Relaxed structures from a DFT study of S at the asymmetric 52.2° grain boundary (3 -4 0)/(2 -11 10) (Σ75) in fcc Cu

They can include metastable forms and reference structures, such as a clean host or a free molecule. Learned potentials proposed many of the starting structures, and made any amorphous part.

The guest in the perfect crystal (144 Cu and 1 S atoms), relaxed in r2SCAN:
145
Lattice="13.1378 0 0 0.2433 13.1355 0 6.0823 -6.6827 9.5367" pbc="T T T"
Cu 13.36 13.095 0.01
Cu 8.513 11.779 0.131
Cu 10.947 12.437 0.067
Cu 6.077 11.114 0.199
Cu 1.213 9.68 0.343
Cu 3.643 10.377 0.271
Cu 11.898 9.028 0.402
Cu 7.081 7.703 0.537
Cu 9.481 8.359 0.454
Cu 12.867 5.599 0.726
Cu 4.698 7.174 0.717
Cu 10.459 4.919 0.786
Cu 2.061 6.388 0.759
Cu 8.063 4.248 0.855
Cu 11.421 1.474 1.121
Cu 13.8 2.141 1.06
Cu 5.754 3.541 1.071
Cu 9.013 0.795 1.192
Cu 4.115 -0.579 1.343
Cu 6.574 0.124 1.267
Cu 2.99 2.7 1.278
Cu 1.925 11.841 1.405
Cu 10.205 10.526 1.525
Cu 12.639 11.177 1.462
Cu 7.78 9.866 1.583
Cu 5.369 9.243 1.707
Cu 11.17 7.092 1.843
Cu 13.567 7.817 1.823
Cu 2.9 8.503 1.776
Cu 8.751 6.415 1.907
Cu 6.327 5.763 2.011
Cu 14.56 4.379 2.143
Cu 3.877 5.078 2.068
Cu 9.739 2.977 2.237
Cu 12.152 3.665 2.172
Cu 7.339 2.268 2.347
Cu 4.872 1.578 2.444
Cu 13.117 0.212 2.523
Cu 2.386 0.817 2.531
Cu 8.267 -1.116 2.645
Cu 10.702 -0.452 2.574
Cu 5.834 -1.776 2.737
Cu 3.635 10.654 2.816
Cu 9.467 8.586 2.941
Cu 11.884 9.274 2.917
Cu 14.327 9.952 2.883
Cu 7.046 7.922 3.059
Cu 12.88 5.855 3.231
Cu 15.317 6.545 3.211
Cu 4.615 7.245 3.164
Cu 10.45 5.149 3.282
Cu 8.015 4.462 3.357
Cu 5.589 3.794 3.487
Cu 11.443 1.735 3.616
Cu 13.879 2.417 3.56
Cu 3.159 3.118 3.606
Cu 9.014 1.044 3.699
Cu 6.571 0.361 3.789
Cu 4.123 -0.333 3.88
Cu 9.955 -2.362 4.039
Cu 12.391 -1.693 3.978
Cu 14.81 -1.04 3.955
Cu 7.767 10.091 4.091
Cu 5.347 9.408 4.208
Cu 11.18 7.314 4.34
Cu 13.614 8.015 4.308
Cu 16.044 8.72 4.277
Cu 8.747 6.622 4.396
Cu 6.331 5.969 4.523
Cu 14.597 4.61 4.643
Cu 3.902 5.293 4.586
Cu 9.726 3.221 4.732
Cu 12.178 3.926 4.66
Cu 7.286 2.523 4.832
Cu 4.845 1.852 4.922
Cu 13.136 0.503 5.026
Cu 15.56 1.164 5
Cu 8.262 -0.873 5.149
Cu 10.704 -0.188 5.07
Cu 5.817 -1.557 5.243
Cu 16.525 -2.251 5.332
Cu 11.661 -3.634 5.388
Cu 14.087 -2.947 5.402
Cu 9.479 8.809 5.385
Cu 7.067 8.138 5.58
Cu 12.904 6.077 5.739
Cu 15.353 6.767 5.699
Cu 4.637 7.461 5.655
Cu 10.464 5.363 5.793
Cu 8.009 4.653 5.867
Cu 5.59 4.015 5.976
Cu 11.456 2.048 6.099
Cu 13.876 2.685 6.078
Cu 16.295 3.36 6.059
Cu 8.992 1.316 6.19
Cu 6.521 0.628 6.272
Cu 14.835 -0.749 6.441
Cu 17.257 -0.075 6.383
Cu 12.413 -1.408 6.476
Cu 7.499 -2.797 6.589
Cu 9.958 -2.109 6.559
Cu 5.095 -3.499 6.701
Cu 15.827 -4.191 6.773
Cu 11.195 7.525 6.829
Cu 13.678 8.21 6.793
Cu 8.712 6.743 6.882
Cu 6.306 6.172 7.03
Cu 17.033 5.517 7.096
Cu 12.169 4.173 7.202
Cu 14.598 4.854 7.153
Cu 9.727 3.449 7.28
Cu 17.985 2.101 7.429
Cu 7.298 2.749 7.365
Cu 10.775 0.208 7.489
Cu 13.161 0.777 7.543
Cu 15.566 1.433 7.493
Cu 8.16 -0.568 7.595
Cu 9.036 -4.311 7.744
Cu 11.883 -3.428 7.796
Cu 16.548 -2.004 7.827
Cu 5.818 -1.324 7.757
Cu 14.164 -2.676 7.893
Cu 6.728 -4.793 8.085
Cu 17.499 -5.452 8.157
Cu 15.34 7.005 8.216
Cu 10.44 5.62 8.33
Cu 12.898 6.329 8.264
Cu 8.009 4.909 8.413
Cu 18.728 4.25 8.486
Cu 13.871 2.942 8.603
Cu 16.295 3.601 8.554
Cu 11.459 2.282 8.673
Cu 6.525 0.863 8.815
Cu 9.019 1.489 8.757
Cu 14.839 -0.499 8.941
Cu 17.254 0.173 8.88
Cu 9.869 -1.222 9.046
Cu 12.413 -1.139 9.007
Cu 7.557 -2.56 9.137
S 10.209 -3.266 9.159
Cu 18.248 -3.259 9.207
Cu 13.429 -4.648 9.344
Cu 15.833 -3.946 9.276
Cu 10.965 -5.416 9.411
Cu 8.465 -6.067 9.476

The guest in the perfect crystal (144 Cu and 1 S atoms), relaxed in r2SCAN:
145
Lattice="13.1378 0 0 0.2433 13.1355 0 6.0823 -6.6827 9.5367" pbc="T T T"
Cu 13.364 13.076 0.004
Cu 8.524 11.762 0.132
Cu 10.938 12.434 0.071
Cu 6.115 11.073 0.196
Cu 1.18 9.654 0.338
Cu 3.62 10.447 0.253
Cu 11.906 8.994 0.409
Cu 7.048 7.686 0.525
Cu 9.482 8.335 0.458
Cu 4.63 7.027 0.598
Cu 12.878 5.607 0.748
Cu 2.198 6.316 0.682
Cu 10.436 4.932 0.795
Cu 5.671 3.594 0.926
Cu 8.035 4.254 0.855
Cu 11.365 1.475 1.119
Cu 8.984 0.804 1.185
Cu 13.639 2.23 1.222
Cu 6.578 0.124 1.255
Cu 3.367 3.115 1.266
Cu 4.235 -0.632 1.416
Cu 10.211 10.502 1.519
Cu 12.616 11.159 1.469
Cu 1.865 11.731 1.52
Cu 5.341 9.187 1.647
Cu 7.792 9.835 1.583
Cu 2.912 8.487 1.731
Cu 13.608 7.763 1.81
Cu 8.743 6.42 1.916
Cu 11.179 7.083 1.859
Cu 6.333 5.765 1.981
Cu 3.927 5.196 2.131
Cu 9.705 2.991 2.239
Cu 12.094 3.729 2.221
Cu 14.581 4.41 2.183
Cu 7.3 2.299 2.311
Cu 2.436 0.911 2.449
Cu 4.897 1.597 2.423
Cu 13.12 0.207 2.536
Cu 8.277 -1.125 2.63
Cu 10.698 -0.452 2.571
Cu 5.875 -1.828 2.739
Cu 3.647 10.62 2.82
Cu 11.901 9.251 2.934
Cu 14.322 9.89 2.911
Cu 7.048 7.921 3.036
Cu 9.482 8.576 2.955
Cu 4.63 7.284 3.145
Cu 15.313 6.573 3.219
Cu 10.422 5.17 3.313
Cu 12.873 5.86 3.273
Cu 5.571 3.798 3.431
Cu 8.002 4.475 3.356
Cu 11.446 1.747 3.609
Cu 13.871 2.434 3.626
Cu 3.159 3.127 3.626
Cu 9.009 1.051 3.68
Cu 6.579 0.357 3.769
Cu 14.83 -1.011 3.94
Cu 4.134 -0.326 3.861
Cu 9.973 -2.364 4.013
Cu 12.398 -1.703 3.986
Cu 7.794 10.084 4.09
Cu 5.353 9.413 4.18
Cu 16.051 8.716 4.28
Cu 8.736 6.644 4.426
Cu 11.179 7.327 4.37
Cu 13.599 8.011 4.351
Cu 6.308 5.967 4.488
Cu 3.891 5.314 4.615
Cu 9.732 3.216 4.734
Cu 12.162 3.921 4.704
Cu 14.596 4.622 4.672
Cu 7.292 2.528 4.803
Cu 4.872 1.845 4.92
Cu 13.142 0.493 5.033
Cu 15.578 1.162 4.971
Cu 8.273 -0.868 5.133
Cu 10.722 -0.162 5.058
Cu 5.824 -1.561 5.223
Cu 16.519 -2.244 5.312
Cu 14.09 -2.934 5.395
Cu 9.48 8.818 5.411
Cu 11.655 -3.617 5.452
Cu 7.049 8.142 5.525
Cu 15.326 6.787 5.729
Cu 4.623 7.474 5.655
Cu 8.024 4.691 5.847
Cu 10.459 5.391 5.799
Cu 12.896 6.081 5.781
Cu 5.593 4.014 5.953
Cu 11.449 1.983 6.128
Cu 13.893 2.661 6.096
Cu 16.31 3.35 6.07
Cu 9.003 1.282 6.195
Cu 6.561 0.576 6.274
Cu 14.831 -0.747 6.437
Cu 17.266 -0.083 6.366
Cu 10.008 -2.022 6.485
Cu 12.415 -1.413 6.489
Cu 7.523 -2.778 6.569
Cu 5.057 -3.468 6.665
Cu 15.794 -4.176 6.775
Cu 13.624 8.271 6.839
Cu 8.762 6.856 6.942
Cu 11.216 7.558 6.871
Cu 6.312 6.173 7.001
Cu 17.026 5.521 7.105
Cu 9.739 3.432 7.234
Cu 12.212 4.118 7.188
Cu 14.607 4.844 7.169
Cu 7.27 2.692 7.304
Cu 17.997 2.069 7.429
Cu 13.137 0.759 7.549
Cu 15.572 1.41 7.487
Cu 10.713 0.094 7.606
Cu 9.398 -3.905 7.744
Cu 5.821 -1.324 7.744
Cu 8.28 -0.62 7.669
Cu 16.519 -1.995 7.819
Cu 6.646 -4.74 7.941
Cu 14.111 -2.674 7.89
Cu 11.73 -3.342 7.952
Cu 17.472 -5.447 8.157
Cu 10.582 5.546 8.25
Cu 15.319 7.017 8.226
Cu 7.94 4.76 8.293
Cu 12.911 6.337 8.286
Cu 18.696 4.233 8.475
Cu 13.879 2.907 8.609
Cu 16.296 3.577 8.558
Cu 8.996 1.559 8.74
Cu 11.426 2.255 8.668
Cu 6.561 0.822 8.813
Cu 14.829 -0.5 8.944
Cu 17.263 0.157 8.881
Cu 12.416 -1.159 9.001
Cu 7.513 -2.467 9.137
Cu 10.012 -1.814 9.072
Cu 18.186 -3.234 9.204
Cu 13.368 -4.624 9.341
Cu 15.782 -3.936 9.272
Cu 10.923 -5.323 9.412
S 8.26 -4.618 9.407
Cu 8.857 6.474 9.493

The guest in the perfect crystal (143 Cu and 1 S atoms), relaxed in r2SCAN:
144
Lattice="13.1378 0 0 0.2433 13.1355 0 6.0823 -6.6827 9.5367" pbc="T T T"
S 13.376 13.133 -0.001
Cu 8.513 11.767 0.135
Cu 10.919 12.443 0.069
Cu 6.089 11.081 0.201
Cu 1.225 9.686 0.334
Cu 3.654 10.395 0.267
Cu 11.922 9.024 0.4
Cu 7.057 7.657 0.53
Cu 9.487 8.34 0.465
Cu 4.625 6.974 0.599
Cu 12.896 5.61 0.732
Cu 2.191 6.29 0.664
Cu 10.459 4.923 0.799
Cu 5.596 3.551 0.929
Cu 8.029 4.234 0.863
Cu 3.167 2.865 0.996
Cu 11.414 1.512 1.143
Cu 0.741 2.207 1.077
Cu 8.999 0.81 1.195
Cu 4.141 -0.562 1.329
Cu 6.57 0.124 1.26
Cu 1.97 11.872 1.412
Cu 10.217 10.518 1.527
Cu 12.645 11.177 1.478
Cu 7.788 9.833 1.59
Cu 2.925 8.46 1.726
Cu 5.357 9.149 1.655
Cu 13.626 7.776 1.796
Cu 8.759 6.41 1.921
Cu 11.191 7.094 1.857
Cu 6.328 5.725 1.989
Cu 1.463 4.362 2.124
Cu 3.895 5.042 2.052
Cu 12.165 3.674 2.189
Cu 7.3 2.301 2.318
Cu 9.729 2.989 2.256
Cu 4.872 1.618 2.385
Cu 2.452 0.937 2.471
Cu 10.688 -0.443 2.604
Cu 13.139 0.248 2.554
Cu 5.841 -1.81 2.715
Cu 8.267 -1.125 2.652
Cu 3.654 10.638 2.786
Cu 11.92 9.266 2.92
Cu 14.356 9.951 2.853
Cu 7.057 7.903 3.046
Cu 9.49 8.585 2.982
Cu 4.626 7.217 3.116
Cu 15.328 6.534 3.182
Cu 10.462 5.161 3.315
Cu 12.894 5.846 3.251
Cu 5.597 3.79 3.444
Cu 8.03 4.475 3.379
Cu 3.167 3.111 3.515
Cu 11.433 1.739 3.647
Cu 13.871 2.423 3.582
Cu 8.997 1.054 3.713
Cu 4.143 -0.319 3.846
Cu 6.57 0.367 3.774
Cu 14.844 -1.005 3.911
Cu 9.975 -2.377 4.044
Cu 12.409 -1.691 3.98
Cu 7.787 10.077 4.104
Cu 2.922 8.707 4.241
Cu 5.353 9.396 4.17
Cu 13.624 8.024 4.309
Cu 8.763 6.654 4.433
Cu 11.193 7.339 4.375
Cu 6.328 5.966 4.499
Cu 14.598 4.6 4.64
Cu 3.893 5.285 4.564
Cu 12.166 3.913 4.707
Cu 7.3 2.544 4.834
Cu 9.733 3.229 4.77
Cu 4.868 1.857 4.901
Cu 13.138 0.491 5.042
Cu 15.573 1.172 4.976
Cu 10.704 -0.197 5.108
Cu 5.842 -1.567 5.231
Cu 8.273 -0.882 5.165
Cu 3.407 -2.251 5.3
Cu 11.679 -3.62 5.436
Cu 14.113 -2.939 5.371
Cu 9.491 8.834 5.496
Cu 4.622 7.462 5.629
Cu 7.057 8.148 5.56
Cu 15.323 6.777 5.695
Cu 10.469 5.403 5.828
Cu 12.897 6.09 5.766
Cu 8.034 4.719 5.894
Cu 16.299 3.346 6.025
Cu 5.595 4.034 5.958
Cu 13.869 2.667 6.096
Cu 9.005 1.296 6.225
Cu 11.436 1.981 6.161
Cu 6.573 0.61 6.29
Cu 14.841 -0.76 6.425
Cu 4.139 -0.077 6.358
Cu 12.41 -1.446 6.495
Cu 7.546 -2.809 6.62
Cu 9.977 -2.128 6.558
Cu 5.11 -3.495 6.688
Cu 15.813 -4.18 6.755
Cu 13.625 8.267 6.825
Cu 8.778 6.9 6.937
Cu 11.2 7.582 6.888
Cu 6.328 6.209 6.986
Cu 17.014 5.52 7.069
Cu 12.166 4.156 7.222
Cu 14.594 4.839 7.155
Cu 9.737 3.468 7.285
Cu 4.866 2.095 7.417
Cu 7.302 2.782 7.351
Cu 15.572 1.415 7.488
Cu 10.708 0.046 7.619
Cu 13.139 0.732 7.552
Cu 5.841 -1.32 7.745
Cu 8.276 -0.637 7.684
Cu 16.542 -2.003 7.815
Cu 14.11 -2.692 7.886
Cu 9.249 -4.061 8.013
Cu 11.678 -3.376 7.95
Cu 17.497 -5.415 8.129
Cu 6.822 -4.72 8.062
Cu 15.326 7.019 8.212
Cu 10.468 5.647 8.345
Cu 12.897 6.333 8.281
Cu 8.053 4.945 8.398
Cu 16.3 3.591 8.544
Cu 5.588 4.249 8.463
Cu 13.87 2.906 8.612
Cu 9.008 1.534 8.741
Cu 11.438 2.223 8.677
Cu 6.571 0.846 8.808
Cu 14.842 -0.517 8.942
Cu 17.275 0.167 8.876
Cu 12.41 -1.2 9.011
Cu 7.545 -2.567 9.141
Cu 9.979 -1.884 9.075
Cu 18.241 -3.23 9.206
Cu 13.377 -4.624 9.339
Cu 15.813 -3.938 9.274
Cu 10.954 -5.31 9.405
Cu 8.547 -5.987 9.472
